Relaxed structures from a DFT study of the Σ83 (119)[1-10] symmetric tilt grain boundary in diamond-cubic C

They can include metastable forms and reference structures, such as a clean host or a free molecule. Learned potentials proposed many of the starting structures, and made any amorphous part.

One form of the boundary (C208), relaxed in r2SCAN:
208
Lattice="5.0347 0 0 -1.2587 11.467 0 0 0 20.663" pbc="T T T"
C 1.254 7.595 0.077
C 3.786 7.593 0.09
C 1.242 3.73 0.306
C 3.773 3.734 0.311
C 1.239 10.065 0.375
C 3.769 10.068 0.392
C 2.479 1.087 0.707
C -0.02 1.112 0.765
C 1.248 6.221 0.764
C 3.781 6.218 0.772
C 2.503 3.59 1.139
C 1.237 8.694 1.14
C -0.008 3.599 1.206
C 3.767 8.694 1.15
C 1.239 11.168 1.425
C 3.767 11.173 1.44
C 2.507 6.098 1.629
C 2.492 2.175 1.728
C -0.002 6.067 1.695
C -0.008 2.235 1.842
C 2.496 8.576 2.031
C -0.02 8.548 2.059
C 2.505 4.71 2.211
C -0.013 11.037 2.319
C 2.506 11.039 2.308
C -0.003 4.676 2.364
C 1.298 2.069 2.645
C 3.717 2.064 2.619
C -0.012 7.155 2.836
C 2.502 7.236 2.765
C -0.033 9.663 3.094
C 2.484 9.676 3.089
C 1.33 4.527 3.191
C 3.693 4.546 3.156
C 1.262 0.718 3.314
C 3.766 0.706 3.297
C 3.365 3.152 3.631
C 1.71 3.12 3.688
C 1.288 7.043 3.731
C 3.72 7.05 3.728
C 1.209 9.558 3.995
C 3.734 9.577 3.993
C 2.519 0.592 4.148
C 0 0.645 4.171
C 1.666 5.606 4.264
C 3.356 5.612 4.257
C 3.808 2.679 4.949
C 1.248 8.216 4.874
C 3.749 8.229 4.878
C 1.176 10.763 4.917
C 3.707 10.795 4.924
C 0.049 1.856 5.143
C 1.375 2.589 5.069
C 2.721 1.646 5.215
C 1.302 5.249 5.715
C 3.731 5.257 5.711
C -0.008 8.236 5.824
C 2.502 8.265 5.836
C -0.116 10.764 5.824
C 2.413 10.825 5.758
C 1.284 3.672 6.089
C 3.761 3.692 6.059
C 3.406 0.772 6.342
C 0.001 5.745 6.429
C 2.515 5.717 6.538
C 4.851 1.352 6.601
C -0.014 9.548 6.675
C 2.499 9.635 6.701
C 0.872 0.369 6.917
C -0.009 3.572 6.925
C 2.511 3.48 6.956
C -0.001 7.154 6.984
C 2.514 7.156 7.021
C 2.336 0.824 7.373
C 1.26 9.746 7.586
C 3.797 9.692 7.578
C -0.001 4.815 7.656
C 2.519 4.759 7.707
C -0.067 2.371 7.795
C 2.456 2.265 7.939
C 1.258 7.314 7.932
C 3.78 7.3 7.931
C -1.07 11.088 8.193
C 1.3 11.162 8.334
C 1.252 4.89 8.516
C 3.781 4.888 8.515
C 3.785 8.648 8.648
C 1.265 8.671 8.654
C 1.208 2.39 8.773
C 3.755 2.394 8.763
C 1.26 6.249 9.119
C 3.78 6.244 9.115
C 2.608 11.346 9.079
C 0.05 11.274 9.195
C 1.232 3.749 9.54
C 3.776 3.746 9.532
C 0.006 8.811 9.541
C 2.54 8.818 9.529
C 1.252 1.255 9.836
C 3.811 1.266 9.807
C -0.001 6.377 9.995
C 2.528 6.38 9.99
C 0.021 10.206 10.229
C 2.575 10.23 10.173
C -0.01 3.874 10.422
C 2.522 3.872 10.408
C 0.003 7.733 10.642
C 2.534 7.737 10.637
C 0.007 1.399 10.724
C 2.537 1.402 10.707
C 1.297 10.38 11.039
C -0.005 5.249 11.104
C 2.528 5.246 11.096
C 3.796 10.355 11.097
C 0.009 2.773 11.482
C 2.539 2.773 11.472
C 1.273 7.877 11.471
C 3.784 7.868 11.538
C 0.009 0.294 11.772
C 2.537 0.299 11.757
C 1.269 5.369 11.961
C 3.778 5.4 12.026
C 1.284 9.292 12.06
C 3.784 9.232 12.173
C 1.28 2.891 12.362
C 3.796 2.919 12.391
C 1.271 6.757 12.543
C 1.27 0.428 12.64
C 3.789 0.43 12.65
C 3.779 6.791 12.696
C 0.059 9.403 12.95
C 2.478 9.398 12.977
C 1.274 4.231 13.097
C 3.788 4.312 13.167
C 1.292 1.791 13.421
C 3.809 1.804 13.425
C 0.083 6.921 13.487
C 2.446 6.94 13.522
C 2.514 10.749 13.645
C 0.01 10.761 13.629
C 0.411 8.315 13.962
C 2.066 8.347 14.019
C 0.056 4.417 14.06
C 2.488 4.424 14.063
C 0.042 1.89 14.325
C 2.567 1.909 14.326
C 3.776 10.822 14.502
C 1.257 10.875 14.479
C 0.42 5.855 14.589
C 2.11 5.861 14.595
C 2.6 0.704 15.249
C 0.027 3.238 15.209
C 2.528 3.251 15.206
C 0.069 0.672 15.255
C -0.032 8.788 15.28
C 2.401 8.878 15.4
C 3.727 9.611 15.475
C 1.055 9.821 15.546
C 0.045 6.21 16.043
C 2.474 6.218 16.046
C 1.363 0.642 16.089
C 3.892 0.703 16.155
C 1.274 3.202 16.167
C 3.784 3.231 16.155
C 0.015 7.775 16.391
C 2.492 7.795 16.42
C 0.37 10.695 16.673
C 3.775 5.722 16.76
C 1.261 5.75 16.87
C -1.075 10.115 16.933
C 1.277 1.832 17.032
C 3.79 1.919 17.007
C 2.904 11.098 17.249
C 3.777 4.313 17.315
C 3.785 7.895 17.256
C 1.265 7.986 17.287
C 1.262 4.311 17.352
C 1.44 10.643 17.704
C 2.516 1.721 17.917
C -0.021 1.775 17.91
C 1.257 6.708 18.038
C 3.777 6.652 17.988
C 3.843 9.096 18.126
C -0.004 4.167 18.263
C 2.518 4.153 18.263
C 1.32 9.202 18.271
C 4.846 0.379 18.525
C 2.476 0.305 18.666
C -0.005 6.579 18.846
C 2.524 6.577 18.847
C -0.009 2.819 18.98
C 2.511 2.796 18.985
C 0.021 9.073 19.094
C 2.568 9.077 19.105
C 1.168 0.121 19.411
C -0.004 5.223 19.446
C 3.726 0.193 19.526
C 2.516 5.217 19.451
C 1.236 2.649 19.86
C 3.77 2.656 19.873
C 0 7.721 19.863
C 2.544 7.718 19.871
C -0.035 10.201 20.138
C 2.524 10.212 20.167
C 1.248 5.087 20.322
C 3.777 5.09 20.326
C 1.201 1.237 20.505
C 3.755 1.261 20.56

One form of the boundary (C208), relaxed in r2SCAN:
208
Lattice="5.0347 0 0 1.2587 11.467 0 0 0 20.757" pbc="T T T"
C 1.94 0.665 0.113
C 4.469 0.666 0.109
C 1.982 7.024 0.234
C 4.504 7.028 0.23
C 1.948 9.502 0.54
C 4.475 9.507 0.535
C 1.966 3.115 0.577
C 4.496 3.116 0.574
C 2.02 5.623 0.941
C 4.549 5.623 0.937
C 0.673 0.528 0.994
C 3.196 0.529 0.989
C 1.977 8.142 1.276
C 4.499 8.144 1.274
C 0.702 2.971 1.469
C 3.225 2.969 1.463
C 1.909 10.621 1.586
C 4.438 10.623 1.583
C 0.789 5.487 1.818
C 3.311 5.481 1.81
C 0.671 1.594 2.185
C 3.193 1.595 2.182
C 3.245 8.015 2.157
C 5.763 8.019 2.165
C 3.156 10.485 2.4
C 5.669 10.495 2.442
C 0.719 4.061 2.534
C 3.239 4.061 2.531
C 0.868 6.629 2.842
C 3.388 6.625 2.831
C 1.917 1.423 3.096
C 4.432 1.427 3.124
C 3.142 9.196 3.14
C 5.658 9.199 3.166
C 1.958 3.917 3.42
C 4.478 3.926 3.426
C 3.147 11.43 3.575
C 2.202 6.46 3.703
C 4.727 6.477 3.713
C 5.661 11.444 3.678
C 1.851 9.359 4.029
C 4.345 9.352 4.027
C 1.915 2.529 4.275
C 4.432 2.531 4.286
C 1.974 5.078 4.369
C 4.495 5.094 4.379
C 4.346 10.945 4.402
C 1.907 10.952 4.39
C 2.759 7.361 4.9
C 5.311 7.44 5.004
C 1.671 8.332 5.122
C 4.113 8.302 5.087
C 0.639 2.488 5.237
C 3.141 2.481 5.237
C 0.66 5.037 5.244
C 3.173 5.021 5.237
C 2.247 11.312 5.85
C 3.943 11.304 5.859
C 3.02 6.313 5.989
C 5.545 6.342 6.016
C 0.625 3.816 6.142
C 3.138 3.807 6.139
C 0.634 1.287 6.382
C 3.069 1.281 6.387
C 3.809 8.829 6.445
C 2.128 8.846 6.483
C 4.278 6.421 6.844
C 1.783 6.425 6.852
C 4.228 10.227 6.943
C 1.854 3.915 7.046
C 4.37 3.904 7.037
C 1.863 10.249 6.963
C 4.357 1.392 7.283
C 1.84 1.472 7.351
C 1.816 7.78 7.522
C 4.236 7.779 7.5
C 1.799 5.282 7.827
C 4.309 5.277 7.823
C 5.57 10.379 7.77
C 3.058 10.411 7.918
C 1.837 2.809 8.091
C 4.355 2.782 8.062
C 5.549 7.944 8.307
C 4.333 0.303 8.434
C 3.037 7.89 8.413
C 1.823 0.333 8.498
C 3.054 5.408 8.705
C 5.568 5.415 8.693
C 5.575 9.307 8.943
C 0.563 2.929 8.971
C 3.09 2.926 8.976
C 3.061 9.299 9.007
C 0.555 0.455 9.361
C 3.087 0.457 9.364
C 3.04 6.797 9.43
C 5.552 6.817 9.382
C 0.535 4.305 9.725
C 3.06 4.299 9.73
C 1.801 9.44 9.844
C 4.333 9.441 9.846
C 0.559 1.832 10.036
C 3.089 1.83 10.042
C 1.768 6.951 10.273
C 4.299 6.951 10.277
C 1.824 10.801 10.488
C 4.353 10.802 10.491
C 1.789 4.439 10.608
C 4.311 4.443 10.612
C 1.819 1.96 10.913
C 4.346 1.965 10.918
C 1.797 8.351 10.953
C 4.328 8.352 10.956
C 1.744 5.844 11.315
C 4.274 5.844 11.319
C 3.097 10.938 11.368
C 5.621 10.939 11.373
C 1.794 3.323 11.652
C 4.316 3.325 11.655
C 3.068 8.498 11.842
C 5.591 8.496 11.847
C 1.856 0.844 11.961
C 4.384 0.846 11.964
C 2.982 5.986 12.188
C 5.504 5.98 12.197
C 0.53 3.448 12.544
C 3.048 3.452 12.535
C 3.1 9.872 12.56
C 5.623 9.872 12.563
C 0.624 0.972 12.821
C 3.138 0.982 12.778
C 3.054 7.406 12.91
C 5.574 7.406 12.913
C 2.906 4.842 13.21
C 5.425 4.838 13.221
C 0.635 2.268 13.544
C 3.151 2.271 13.519
C 1.861 10.04 13.503
C 4.376 10.044 13.475
C 1.815 7.541 13.804
C 4.335 7.55 13.799
C 3.147 0.037 13.953
C 0.633 0.022 14.056
C 1.567 4.99 14.091
C 4.091 5.007 14.081
C 1.948 2.115 14.405
C 4.443 2.108 14.407
C 4.319 6.389 14.748
C 1.862 8.936 14.665
C 4.379 8.938 14.653
C 1.947 0.522 14.78
C 4.386 0.515 14.768
C 1.799 6.373 14.757
C 3.535 4.106 15.278
C 0.982 4.027 15.383
C 4.623 3.135 15.501
C 2.18 3.165 15.465
C 3.121 6.446 15.616
C 5.633 6.43 15.623
C 3.153 8.986 15.616
C 5.654 8.979 15.615
C 2.35 0.162 16.237
C 4.046 0.155 16.229
C 0.749 5.125 16.394
C 3.273 5.154 16.367
C 3.155 7.66 16.518
C 5.668 7.651 16.52
C 2.484 2.638 16.823
C 3.224 10.186 16.766
C 5.659 10.179 16.761
C 4.166 2.621 16.862
C 2.016 5.046 17.223
C 4.511 5.042 17.23
C 2.065 1.24 17.321
C 4.43 1.218 17.342
C 1.924 7.563 17.416
C 4.439 7.552 17.424
C 4.453 9.995 17.73
C 1.937 10.075 17.661
C 2.058 3.688 17.878
C 4.477 3.687 17.9
C 0.723 1.088 18.149
C 1.984 6.19 18.202
C 4.495 6.185 18.206
C 3.235 1.056 18.296
C 1.939 8.685 18.44
C 4.456 8.658 18.469
C 0.744 3.523 18.686
C 3.256 3.577 18.791
C 1.96 11.164 18.813
C 4.471 11.134 18.876
C 0.726 6.052 19.071
C 3.24 6.059 19.084
C 0.718 2.16 19.322
C 5.731 8.538 19.35
C 3.233 2.168 19.386
C 3.204 8.541 19.354
C 3.206 11.01 19.743
C 5.738 11.012 19.739
C 0.741 4.65 19.761
C 3.253 4.67 19.808
C 3.233 7.168 20.109
C 5.758 7.162 20.103
C 1.961 2.026 20.225
C 4.492 2.027 20.223
C 3.204 9.637 20.42
C 5.735 9.635 20.414
C 1.995 4.516 20.656
C 4.525 4.516 20.651

One form of the boundary (C206), relaxed in r2SCAN:
206
Lattice="5.0347 0 0 -1.2587 11.467 0 0 0 20.6684" pbc="T T T"
C 0.623 2.877 0.227
C 3.155 2.882 0.232
C 0.629 9.256 0.22
C 3.148 9.255 0.223
C 0.625 5.364 0.497
C 3.148 5.37 0.505
C 1.89 0.269 0.741
C 4.407 0.268 0.746
C 0.633 7.868 0.831
C 3.141 7.87 0.825
C 1.887 2.748 1.126
C 4.409 2.749 1.133
C 1.882 5.237 1.374
C 4.409 5.237 1.374
C 0.629 10.335 1.359
C 3.15 10.334 1.36
C -0.647 7.72 1.642
C 1.905 7.732 1.686
C 1.893 1.382 1.895
C 4.409 1.38 1.899
C 1.884 3.876 2.155
C 4.409 3.876 2.157
C -0.629 10.183 2.234
C 1.891 10.157 2.229
C -0.629 6.395 2.344
C 1.882 6.399 2.355
C -0.633 8.71 2.744
C 3.152 1.215 2.825
C 0.638 1.264 2.824
C 1.884 8.738 2.84
C 3.147 3.757 3.044
C 0.628 3.831 3.06
C 3.147 6.236 3.185
C 0.62 6.41 3.171
C 1.9 11.157 3.383
C -0.615 11.299 3.442
C 0.58 8.417 3.568
C 3.19 8.522 3.685
C 3.147 4.959 3.923
C 0.631 2.506 3.975
C 3.148 2.463 3.961
C 0.626 5.116 3.974
C 3.161 7.169 4.315
C 0.641 10.914 4.257
C 3.172 10.947 4.282
C 0.275 9.381 4.713
C 3.528 9.492 4.729
C 1.908 5.103 4.796
C 4.384 5.104 4.802
C 1.896 2.556 4.917
C 4.398 2.557 4.919
C 2.021 6.511 5.403
C 4.271 6.52 5.41
C 2.303 0.086 5.608
C 3.997 0.1 5.621
C 1.891 3.954 5.755
C 4.401 3.955 5.757
C 1.01 9.225 6.016
C 2.784 9.225 6.023
C 1.923 1.488 6.088
C 4.366 1.494 6.097
C 0.637 6.755 6.163
C 3.14 6.623 6.39
C 0.63 4.104 6.625
C 3.145 4.104 6.652
C 0.726 10.533 6.699
C 3.05 10.534 6.715
C 0.628 1.617 6.976
C 3.143 1.698 7.047
C 0.672 8.072 6.954
C 3.113 8.052 6.999
C 0.63 5.553 7.279
C 3.145 5.518 7.377
C -0.628 10.649 7.478
C 1.885 10.677 7.645
C 0.629 3.015 7.698
C 3.144 3.038 7.733
C -0.623 8.209 7.829
C 1.886 8.162 7.912
C 0.629 0.554 8.137
C 3.144 0.585 8.207
C -0.618 5.679 8.202
C 1.877 5.675 8.209
C 1.879 3.169 8.596
C 4.412 3.17 8.594
C 1.884 9.545 8.647
C -0.626 9.554 8.577
C -0.623 7.081 8.902
C 1.884 7.065 8.938
C 1.879 0.706 9.053
C 4.412 0.707 9.052
C 1.874 4.571 9.256
C 4.42 4.572 9.258
C 0.621 9.682 9.497
C 3.153 9.683 9.492
C 1.879 2.071 9.693
C 4.413 2.074 9.691
C 0.625 7.212 9.81
C 3.152 7.213 9.802
C 0.634 4.712 10.128
C 3.143 4.714 10.119
C 0.622 11.056 10.181
C 3.151 11.058 10.179
C 0.628 2.212 10.557
C 3.147 2.211 10.555
C 0.621 8.585 10.566
C 3.153 8.59 10.561
C 0.628 6.097 10.839
C 3.151 6.103 10.831
C -0.631 11.199 11.08
C 1.886 11.198 11.075
C 0.635 3.597 11.16
C 3.143 3.599 11.165
C -0.634 8.717 11.467
C 1.889 8.719 11.46
C 0.626 1.133 11.694
C 3.147 1.132 11.693
C -0.633 6.23 11.708
C 1.894 6.23 11.709
C 1.871 3.735 12.021
C 4.423 3.747 11.977
C -0.633 10.087 12.233
C 1.883 10.085 12.229
C -0.633 7.591 12.491
C 1.892 7.59 12.489
C 1.885 1.31 12.564
C 4.405 1.284 12.568
C 1.894 5.068 12.69
C 4.405 5.072 12.678
C 4.409 2.757 13.078
C 1.891 2.729 13.174
C 3.138 10.203 13.158
C 0.624 10.252 13.159
C 3.147 7.636 13.394
C 0.629 7.71 13.379
C 3.156 5.057 13.505
C 0.629 5.231 13.519
C 1.876 0.31 13.717
C 4.391 0.168 13.776
C 3.196 3.05 13.902
C 0.585 2.945 14.019
C 3.15 6.351 14.308
C 0.629 6.508 14.258
C 0.628 9.004 14.295
C 3.145 8.961 14.309
C 0.604 0.52 14.617
C 3.135 0.553 14.592
C 0.615 4.298 14.65
C 3.501 2.086 15.047
C 0.248 1.975 15.063
C -0.608 6.363 15.136
C 1.868 6.364 15.13
C -0.622 8.91 15.253
C 1.88 8.911 15.251
C -0.495 4.947 15.744
C 1.755 4.956 15.737
C 1.473 11.381 15.942
C -0.221 11.367 15.955
C -0.625 7.512 16.091
C 1.885 7.513 16.089
C 0.992 2.242 16.358
C 2.766 2.242 16.35
C -0.59 9.973 16.431
C 1.853 9.979 16.422
C 3.139 4.712 16.497
C 0.636 4.844 16.724
C 0.726 0.933 17.05
C 3.05 0.934 17.033
C 0.631 7.363 16.986
C 3.146 7.363 16.96
C 0.663 3.415 17.333
C 3.104 3.395 17.288
C 3.148 9.85 17.311
C 0.633 9.769 17.382
C 3.145 5.914 17.613
C 0.631 5.949 17.711
C 4.404 0.818 17.813
C 1.891 0.789 17.979
C 3.147 8.452 18.032
C 0.632 8.429 18.067
C 1.89 3.305 18.247
C 4.399 3.258 18.163
C 1.899 5.792 18.543
C 4.394 5.788 18.537
C 0.632 10.882 18.541
C 3.147 10.913 18.471
C 4.402 1.913 18.911
C -0.636 8.297 18.929
C 1.897 8.298 18.931
C 1.892 1.922 18.981
C 4.399 4.386 19.237
C 1.892 4.402 19.272
C -0.636 10.76 19.386
C 1.897 10.761 19.388
C -0.644 6.895 19.592
C 1.902 6.896 19.59
C 0.623 1.784 19.827
C 3.155 1.785 19.831
C -0.637 9.393 20.025
C 1.897 9.396 20.028
C 0.624 4.254 20.136
C 3.151 4.255 20.144
C 0.625 0.408 20.513
C 3.154 0.411 20.515
C 0.633 6.753 20.453
C 3.142 6.755 20.462

The cleaved cell (C208, net moment 2 μB), relaxed in r2SCAN with forces of up to 0.28 eV/Å left:
208
Lattice="5.0347 0 0 -1.2587 11.467 0 0 0 33.663" pbc="T T F"
C 0.506 0.68 6.336
C 2.007 0.687 6.325
C 0.065 1.986 6.708
C 2.457 1.999 6.695
C 1.264 2.691 7.062
C 3.821 11.036 7.06
C 1.211 11.063 7.055
C 3.777 2.183 7.432
C 2.509 10.97 7.8
C 0.009 10.759 7.915
C 3.784 5.128 8.043
C 1.266 5.161 8.074
C 3.781 3.479 8.324
C 1.265 3.601 8.262
C 0.573 8.283 8.482
C 1.955 8.313 8.454
C 3.775 0.861 8.6
C 0.009 5.669 8.713
C 2.524 5.675 8.706
C 1.263 0.588 8.775
C 0.047 9.647 8.932
C 2.466 9.732 8.888
C 0.012 3.398 9.178
C 2.516 3.402 9.179
C 0.054 7.105 9.321
C 2.487 7.12 9.311
C -0.002 0.894 9.48
C 2.523 0.9 9.493
C 3.767 9.784 9.767
C 0.007 4.697 9.932
C 2.524 4.702 9.931
C 1.268 9.894 9.876
C 0.019 2.255 10.192
C 2.506 2.26 10.195
C 3.783 7.313 10.171
C 1.271 7.236 10.307
C 3.762 11.205 10.522
C 1.277 11.238 10.576
C 1.266 4.843 10.778
C 3.783 4.846 10.765
C 1.269 8.699 10.927
C 3.772 8.695 10.869
C 1.261 2.382 11.09
C 3.782 2.38 11.076
C 1.267 6.206 11.426
C 3.782 6.225 11.367
C 2.532 11.349 11.43
C -0.009 11.359 11.418
C 1.266 3.738 11.829
C 3.784 3.735 11.819
C -0.008 8.844 11.782
C 2.532 8.837 11.79
C 1.256 1.274 12.139
C 3.787 1.271 12.133
C -0.007 6.36 12.269
C 2.536 6.358 12.27
C -0.009 10.242 12.463
C 2.531 10.237 12.47
C 0.001 3.873 12.703
C 2.534 3.87 12.702
C -0.009 7.74 12.894
C 2.533 7.737 12.896
C 0 1.411 13.024
C 2.527 1.408 13.019
C 1.262 10.389 13.312
C -0.007 5.248 13.385
C 2.538 5.243 13.383
C 3.776 10.371 13.364
C 1.262 7.883 13.728
C 0.007 2.779 13.773
C 2.535 2.777 13.771
C 3.777 7.873 13.799
C 0 0.3 14.06
C 2.522 0.301 14.05
C 1.269 5.371 14.239
C 3.779 5.399 14.311
C 1.258 9.297 14.328
C 3.772 9.239 14.438
C 1.275 2.897 14.654
C 3.792 2.925 14.683
C 1.264 6.763 14.811
C 1.259 0.43 14.93
C 3.779 0.431 14.938
C 3.775 6.797 14.967
C 0.043 9.404 15.226
C 2.463 9.405 15.243
C 1.269 4.235 15.382
C 3.785 4.316 15.455
C 1.284 1.794 15.71
C 3.802 1.806 15.714
C 0.077 6.927 15.759
C 2.439 6.947 15.792
C -0.002 10.761 15.912
C 2.504 10.751 15.926
C 0.4 8.319 16.237
C 0.052 4.421 16.343
C 2.482 4.429 16.346
C 2.057 8.353 16.289
C 0.035 1.892 16.612
C 2.559 1.911 16.613
C 3.766 10.822 16.785
C 1.247 10.876 16.762
C 0.414 5.86 16.862
C 2.104 5.867 16.868
C 0.06 0.673 17.541
C 2.592 0.705 17.534
C 0.021 3.239 17.495
C 2.521 3.252 17.491
C -0.04 8.791 17.558
C 2.392 8.88 17.675
C 3.718 9.614 17.755
C 1.048 9.823 17.828
C 0.039 6.21 18.315
C 2.467 6.218 18.317
C 1.354 0.643 18.375
C 3.884 0.705 18.443
C 3.776 3.23 18.439
C 1.267 3.201 18.452
C 0.008 7.774 18.666
C 2.485 7.795 18.693
C 3.768 5.719 19.03
C 0.361 10.699 18.959
C 1.255 5.747 19.141
C -1.086 10.118 19.214
C 1.27 1.832 19.32
C 3.782 1.921 19.294
C 3.777 7.893 19.528
C 2.894 11.103 19.538
C 1.255 4.306 19.63
C 3.77 4.309 19.592
C 1.259 7.987 19.562
C 1.43 10.651 19.994
C 2.508 1.723 20.209
C -0.029 1.777 20.197
C 3.77 6.645 20.254
C 1.252 6.702 20.307
C 3.834 9.096 20.396
C 2.511 4.147 20.545
C -0.012 4.161 20.538
C 1.313 9.209 20.549
C 4.839 0.39 20.818
C 2.467 0.317 20.962
C -0.012 6.571 21.107
C 2.519 6.567 21.115
C -0.017 2.817 21.268
C 2.503 2.794 21.281
C 0.007 9.081 21.362
C 2.567 9.082 21.376
C 1.155 0.136 21.708
C -0.011 5.211 21.708
C 2.51 5.202 21.724
C 3.723 0.205 21.826
C -0.006 7.72 22.112
C 2.541 7.714 22.127
C 1.219 2.649 22.158
C 3.769 2.652 22.172
C -0.049 10.218 22.412
C 2.524 10.226 22.446
C 1.228 5.071 22.589
C 3.783 5.074 22.594
C 1.185 1.254 22.824
C 3.751 1.27 22.881
C 1.245 7.588 22.98
C 3.79 7.593 22.996
C 1.219 3.717 23.267
C 3.776 3.72 23.273
C 1.227 10.068 23.278
C 3.767 10.096 23.356
C 2.462 1.101 23.677
C 1.232 6.204 23.661
C 3.788 6.206 23.669
C -0.027 1.126 23.79
C 1.231 8.702 24.026
C 3.774 8.711 24.049
C 2.493 3.594 24.074
C -0.019 3.571 24.226
C 1.222 11.142 24.327
C 2.506 6.087 24.481
C 3.764 11.226 24.475
C -0.011 6.052 24.617
C 2.473 2.224 24.698
C -0.025 2.193 24.949
C -0.014 8.54 24.95
C 2.498 8.591 24.866
C 2.499 4.71 25.102
C 0.027 11.022 25.328
C 2.446 11.095 25.28
C -0.016 4.669 25.354
C 2.5 7.232 25.511
C 1.318 2.058 25.749
C 3.657 2.071 25.733
C -0.013 7.152 25.731
C -0.011 9.632 26.048
C 2.488 9.83 26.018
C 1.333 4.546 26.145
C 3.666 4.548 26.144
C 1.796 0.697 26.197
C 3.191 0.726 26.173
C 1.797 3.194 26.624
C 3.194 3.196 26.618
C 1.307 7.034 26.564
C 3.699 7.04 26.562
C 1.295 9.398 26.767
C 3.704 9.422 26.762
C 1.81 5.69 27.011
C 3.194 5.693 27.01
C 1.748 8.244 27.338
C 3.262 8.256 27.329
